Relaxed structures: Cs2OsO2Cl4

Films of Cs2OsO2Cl4 with (100) faces were cut to different thicknesses. Each has the bulk's composition, and bare surfaces. Indices refer to the conventional cell of the ordered crystal (I4/mmm). The in-plane lattice was held at the bulk's, and all atoms relaxed.

Cs2OsO2Cl4 (I4/mmm), relaxed in PBEsol:
{"group": "I4/mmm", "cell": {"a": 7.178, "c": 9.858}, "sites": [["Cl", "8h", 0.2353, 0.2353, 0], ["Cs", "4d", 0, 0.5, 0.25], ["O", "4e", 0, 0, 0.1765], ["Os", "2a", 0, 0, 0]]}

Cs2OsO2Cl4 (I4/mmm), relaxed in r2SCAN:
{"group": "I4/mmm", "cell": {"a": 7.22, "c": 10.057}, "sites": [["Cl", "8h", 0.2355, 0.2355, 0], ["Cs", "4d", 0, 0.5, 0.25], ["O", "4e", 0, 0, 0.1725], ["Os", "2a", 0, 0, 0]]}

Cs2OsO2Cl4 (I4/mmm), relaxed in r2SCAN+rVV10:
{"group": "I4/mmm", "cell": {"a": 7.041, "c": 9.95}, "sites": [["Cl", "8h", 0.241, 0.241, 0], ["Cs", "4d", 0, 0.5, 0.25], ["O", "4e", 0, 0, 0.1745], ["Os", "2a", 0, 0, 0]]}

The (100) surface of Cs2OsO2Cl4 (I4/mmm), 3.6 Å film, relaxed in HSE06:
9
Lattice="7.3876 0 0 0 10.0953 0 0 0 16.3777" pbc="T T F"
Cl 2.001 5.048 6.489
Cl 5.387 5.048 6.489
Cs 0 2.877 8.189
O 3.694 3.327 8.189
Os 3.694 5.048 8.189
O 3.694 6.768 8.189
Cs 0 7.218 8.189
Cl 2.001 5.048 9.889
Cl 5.387 5.048 9.889

The (100) surface of Cs2OsO2Cl4 (I4/mmm), 3.6 Å film, relaxed in PBEsol:
9
Lattice="7.1778 0 0 0 9.8582 0 0 0 16.3777" pbc="T T F"
Cl 1.909 4.929 6.487
Cl 5.269 4.929 6.487
Cs 0 2.79 8.189
O 3.589 3.189 8.189
Os 3.589 4.929 8.189
O 3.589 6.669 8.189
Cs 0 7.068 8.189
Cl 1.909 4.929 9.891
Cl 5.269 4.929 9.891

The (100) surface of Cs2OsO2Cl4 (I4/mmm), 3.6 Å film, relaxed in r2SCAN:
9
Lattice="7.2187 0 0 0 10.0593 0 0 0 16.3777" pbc="T T F"
Cl 1.922 5.03 6.472
Cl 5.297 5.03 6.472
Cs 0 2.825 8.189
O 3.609 3.295 8.189
Os 3.609 5.03 8.189
O 3.609 6.765 8.189
Cs 0 7.234 8.189
Cl 1.922 5.03 9.905
Cl 5.297 5.03 9.905

The (100) surface of Cs2OsO2Cl4 (I4/mmm), 3.6 Å film, relaxed in r2SCAN+rVV10:
9
Lattice="7.0426 0 0 0 9.9489 0 0 0 16.3777" pbc="T T F"
Cl 1.848 4.974 6.466
Cl 5.194 4.974 6.466
Cs 0 2.752 8.189
O 3.521 3.239 8.189
Os 3.521 4.974 8.189
O 3.521 6.71 8.189
Cs 0 7.197 8.189
Cl 1.848 4.974 9.911
Cl 5.194 4.974 9.911

The (100) surface of Cs2OsO2Cl4 (I4/mmm), 7.2 Å film, relaxed in HSE06:
18
Lattice="7.3876 0 0 0 10.0953 0 0 0 19.9664" pbc="T T F"
Cl 2.048 5.048 6.71
Cl 5.339 5.048 6.71
Cs 0 2.706 8.382
Os 3.694 5.048 8.378
Cs 0 7.389 8.382
O 3.694 3.34 8.573
O 3.694 6.755 8.573
Cl 1.726 0 9.836
Cl 5.662 0 9.836
Cl 1.968 5.048 10.13
Cl 5.42 5.048 10.13
O 0 1.708 11.394
O 0 8.387 11.394
Os 0 0 11.589
Cs 3.694 2.342 11.585
Cs 3.694 7.754 11.585
Cl 1.646 0 13.257
Cl 5.742 0 13.257

The (100) surface of Cs2OsO2Cl4 (I4/mmm), 7.2 Å film, relaxed in PBEsol:
18
Lattice="7.1778 0 0 0 9.8582 0 0 0 19.9664" pbc="T T F"
Cl 1.955 4.929 6.724
Cl 5.223 4.929 6.724
Cs 0 2.635 8.401
Os 3.589 4.929 8.395
Cs 0 7.223 8.401
O 3.589 3.202 8.593
O 3.589 6.657 8.593
Cl 1.715 0 9.824
Cl 5.463 0 9.824
Cl 1.874 4.929 10.142
Cl 5.304 4.929 10.142
O 0 1.727 11.373
O 0 8.131 11.373
Os 0 0 11.572
Cs 3.589 2.294 11.565
Cs 3.589 7.564 11.565
Cl 1.634 0 13.242
Cl 5.544 0 13.242

The (100) surface of Cs2OsO2Cl4 (I4/mmm), 7.2 Å film, relaxed in r2SCAN:
18
Lattice="7.2187 0 0 0 10.0593 0 0 0 19.9664" pbc="T T F"
Cl 1.966 5.03 6.688
Cl 5.252 5.03 6.688
Cs 0 2.668 8.373
Os 3.609 5.03 8.365
Cs 0 7.391 8.373
O 3.609 3.309 8.57
O 3.609 6.751 8.57
Cl 1.734 0 9.837
Cl 5.485 0 9.837
Cl 1.876 5.03 10.13
Cl 5.343 5.03 10.13
O 0 1.721 11.396
O 0 8.338 11.396
Os 0 0 11.602
Cs 3.609 2.362 11.593
Cs 3.609 7.698 11.593
Cl 1.643 0 13.279
Cl 5.576 0 13.279

The (100) surface of Cs2OsO2Cl4 (I4/mmm), 7.2 Å film, relaxed in r2SCAN+rVV10:
18
Lattice="7.0426 0 0 0 9.9489 0 0 0 19.9664" pbc="T T F"
Cl 1.889 4.974 6.682
Cl 5.154 4.974 6.682
Cs 0 2.609 8.366
Os 3.521 4.974 8.364
Cs 0 7.339 8.366
O 3.521 3.253 8.568
O 3.521 6.696 8.568
Cl 1.726 0 9.839
Cl 5.316 0 9.839
Cl 1.795 4.974 10.127
Cl 5.248 4.974 10.127
O 0 1.722 11.398
O 0 8.227 11.398
Os 0 0 11.602
Cs 3.521 2.365 11.601
Cs 3.521 7.584 11.601
Cl 1.632 0 13.285
Cl 5.41 0 13.285

The (100) surface of Cs2OsO2Cl4 (I4/mmm), 10.8 Å film, relaxed in HSE06:
27
Lattice="7.3876 0 0 0 10.0953 0 0 0 23.555" pbc="T T F"
Cl 2.025 5.048 6.538
Cl 5.362 5.048 6.538
Os 3.694 5.048 8.191
Cs 0 2.707 8.319
Cs 0 7.388 8.319
O 3.694 3.339 8.381
O 3.694 6.757 8.381
Cl 1.963 5.048 9.923
Cl 5.425 5.048 9.923
Cl 1.68 0 10.068
Cl 5.708 0 10.068
Os 0 0 11.778
O 0 1.721 11.778
Cs 3.694 2.552 11.778
Cs 3.694 7.543 11.778
O 0 8.375 11.778
Cl 1.68 0 13.487
Cl 5.708 0 13.487
Cl 1.963 5.048 13.632
Cl 5.425 5.048 13.632
Cs 0 2.707 15.236
O 3.694 3.339 15.174
O 3.694 6.757 15.174
Cs 0 7.388 15.236
Os 3.694 5.048 15.364
Cl 2.025 5.048 17.017
Cl 5.362 5.048 17.017

The (100) surface of Cs2OsO2Cl4 (I4/mmm), 10.8 Å film, relaxed in PBEsol:
27
Lattice="7.1778 0 0 0 9.8582 0 0 0 23.555" pbc="T T F"
Cl 1.93 4.929 6.626
Cl 5.248 4.929 6.626
Os 3.589 4.929 8.279
Cs 0 2.631 8.391
Cs 0 7.227 8.391
O 3.589 3.201 8.476
O 3.589 6.657 8.476
Cl 1.868 4.929 10.007
Cl 5.31 4.929 10.007
Cl 1.673 0 10.071
Cl 5.505 0 10.071
Os 0 0 11.778
O 0 1.74 11.778
Cs 3.589 2.484 11.778
Cs 3.589 7.375 11.778
O 0 8.118 11.778
Cl 1.673 0 13.484
Cl 5.505 0 13.484
Cl 1.868 4.929 13.548
Cl 5.31 4.929 13.548
O 3.589 3.201 15.08
O 3.589 6.657 15.08
Cs 0 2.631 15.164
Cs 0 7.227 15.164
Os 3.589 4.929 15.276
Cl 1.93 4.929 16.929
Cl 5.248 4.929 16.929

The (100) surface of Cs2OsO2Cl4 (I4/mmm), 10.8 Å film, relaxed in r2SCAN:
27
Lattice="7.2187 0 0 0 10.0593 0 0 0 23.555" pbc="T T F"
Cl 1.944 5.03 6.569
Cl 5.275 5.03 6.569
Os 3.609 5.03 8.232
Cs 0 2.669 8.349
Cs 0 7.39 8.349
O 3.609 3.307 8.433
O 3.609 6.752 8.433
Cl 1.874 5.03 9.977
Cl 5.344 5.03 9.977
Cl 1.688 0 10.063
Cl 5.531 0 10.063
Os 0 0 11.778
O 0 1.735 11.778
Cs 3.609 2.546 11.778
Cs 3.609 7.513 11.778
O 0 8.324 11.778
Cl 1.688 0 13.492
Cl 5.531 0 13.492
Cl 1.874 5.03 13.578
Cl 5.344 5.03 13.578
O 3.609 3.307 15.122
O 3.609 6.752 15.122
Cs 0 2.669 15.206
Cs 0 7.39 15.206
Os 3.609 5.03 15.323
Cl 1.944 5.03 16.987
Cl 5.275 5.03 16.987

The (100) surface of Cs2OsO2Cl4 (I4/mmm), 10.8 Å film, relaxed in r2SCAN+rVV10:
27
Lattice="7.0426 0 0 0 9.9489 0 0 0 23.555" pbc="T T F"
Cl 1.867 4.974 6.608
Cl 5.176 4.974 6.608
Os 3.521 4.974 8.277
Cs 0 2.613 8.378
Cs 0 7.336 8.378
O 3.521 3.251 8.476
O 3.521 6.698 8.476
Cl 1.795 4.974 10.02
Cl 5.248 4.974 10.02
Cl 1.685 0 10.065
Cl 5.358 0 10.065
Os 0 0 11.778
O 0 1.736 11.778
Cs 3.521 2.523 11.778
Cs 3.521 7.426 11.778
O 0 8.213 11.778
Cl 1.685 0 13.49
Cl 5.358 0 13.49
Cl 1.795 4.974 13.535
Cl 5.248 4.974 13.535
O 3.521 3.251 15.079
O 3.521 6.698 15.079
Cs 0 2.613 15.177
Cs 0 7.336 15.177
Os 3.521 4.974 15.278
Cl 1.867 4.974 16.947
Cl 5.176 4.974 16.947

The (100) surface of Cs2OsO2Cl4 (I4/mmm), 14.4 Å film, relaxed in HSE06:
36
Lattice="7.3876 0 0 0 10.0953 0 0 0 27.1437" pbc="T T F"
Cl 2.037 5.048 6.552
Cl 5.35 5.048 6.552
Os 3.694 5.048 8.21
Cs 0 2.703 8.286
Cs 0 7.392 8.286
O 3.694 3.34 8.412
O 3.694 6.755 8.412
Cl 1.711 0 9.864
Cl 5.677 0 9.864
Cl 1.956 5.048 9.947
Cl 5.432 5.048 9.947
O 0 1.717 11.473
O 0 8.378 11.473
Os 0 0 11.576
Cs 3.694 2.513 11.641
Cs 3.694 7.583 11.641
Cl 1.662 0 13.27
Cl 5.726 0 13.27
Cl 2.032 5.048 13.874
Cl 5.355 5.048 13.874
Cs 0 2.535 15.503
Cs 0 7.56 15.503
Os 3.694 5.048 15.568
O 3.694 3.331 15.671
O 3.694 6.765 15.671
Cl 1.738 0 17.197
Cl 5.65 0 17.197
Cl 1.983 5.048 17.28
Cl 5.404 5.048 17.28
O 0 1.707 18.732
O 0 8.388 18.732
Os 0 0 18.934
Cs 3.694 2.344 18.858
Cs 3.694 7.751 18.858
Cl 1.657 0 20.592
Cl 5.731 0 20.592

The (100) surface of Cs2OsO2Cl4 (I4/mmm), 14.4 Å film, relaxed in PBEsol:
36
Lattice="7.1778 0 0 0 9.8582 0 0 0 27.1437" pbc="T T F"
Cl 1.942 4.929 6.674
Cl 5.236 4.929 6.674
Os 3.589 4.929 8.334
Cs 0 2.627 8.402
Cs 0 7.231 8.402
O 3.589 3.203 8.541
O 3.589 6.656 8.541
Cl 1.705 0 9.937
Cl 5.473 0 9.937
Cl 1.861 4.929 10.064
Cl 5.317 4.929 10.064
O 0 1.736 11.536
O 0 8.122 11.536
Os 0 0 11.644
Cs 3.589 2.452 11.699
Cs 3.589 7.406 11.699
Cl 1.652 0 13.338
Cl 5.526 0 13.338
Cl 1.937 4.929 13.806
Cl 5.241 4.929 13.806
Cs 0 2.477 15.445
Cs 0 7.381 15.445
Os 3.589 4.929 15.5
O 3.589 3.193 15.608
O 3.589 6.665 15.608
Cl 1.728 0 17.08
Cl 5.45 0 17.08
Cl 1.884 4.929 17.206
Cl 5.294 4.929 17.206
O 0 1.727 18.603
O 0 8.132 18.603
Cs 3.589 2.302 18.741
Cs 3.589 7.556 18.741
Os 0 0 18.81
Cl 1.647 0 20.469
Cl 5.531 0 20.469

The (100) surface of Cs2OsO2Cl4 (I4/mmm), 14.4 Å film, relaxed in r2SCAN:
36
Lattice="7.2187 0 0 0 10.0593 0 0 0 27.1437" pbc="T T F"
Cl 1.955 5.03 6.613
Cl 5.264 5.03 6.613
Os 3.609 5.03 8.28
Cs 0 2.667 8.354
Cs 0 7.392 8.354
O 3.609 3.309 8.491
O 3.609 6.75 8.491
Cl 1.719 0 9.927
Cl 5.5 0 9.927
Cl 1.867 5.03 10.03
Cl 5.352 5.03 10.03
O 0 1.732 11.545
O 0 8.328 11.545
Os 0 0 11.646
Cs 3.609 2.512 11.701
Cs 3.609 7.547 11.701
Cl 1.666 0 13.347
Cl 5.552 0 13.347
Cl 1.943 5.03 13.797
Cl 5.276 5.03 13.797
Cs 0 2.517 15.442
Cs 0 7.542 15.442
Os 3.609 5.03 15.498
O 3.609 3.298 15.599
O 3.609 6.761 15.599
Cl 1.742 0 17.114
Cl 5.476 0 17.114
Cl 1.891 5.03 17.216
Cl 5.328 5.03 17.216
O 0 1.721 18.653
O 0 8.339 18.653
Cs 3.609 2.363 18.79
Cs 3.609 7.696 18.79
Os 0 0 18.863
Cl 1.655 0 20.531
Cl 5.564 0 20.531

The (100) surface of Cs2OsO2Cl4 (I4/mmm), 14.4 Å film, relaxed in r2SCAN+rVV10:
36
Lattice="7.0426 0 0 0 9.9489 0 0 0 27.1437" pbc="T T F"
Cl 1.877 4.974 6.688
Cl 5.166 4.974 6.688
Cs 0 2.612 8.423
Os 3.521 4.974 8.362
Cs 0 7.337 8.423
O 3.521 3.253 8.569
O 3.521 6.696 8.569
Cl 1.711 0 9.994
Cl 5.332 0 9.994
Cl 1.789 4.974 10.109
Cl 5.254 4.974 10.109
O 0 1.734 11.628
O 0 8.215 11.628
Os 0 0 11.707
Cs 3.521 2.494 11.767
Cs 3.521 7.455 11.767
Cl 1.666 0 13.407
Cl 5.376 0 13.407
Cl 1.855 4.974 13.737
Cl 5.188 4.974 13.737
Cs 0 2.481 15.377
Os 3.521 4.974 15.437
Cs 0 7.468 15.377
O 3.521 3.24 15.515
O 3.521 6.709 15.515
Cl 1.733 0 17.035
Cl 5.31 0 17.035
Cl 1.81 4.974 17.15
Cl 5.232 4.974 17.15
O 0 1.722 18.575
O 0 8.227 18.575
Cs 3.521 2.362 18.721
Cs 3.521 7.586 18.721
Os 0 0 18.782
Cl 1.644 0 20.456
Cl 5.398 0 20.456
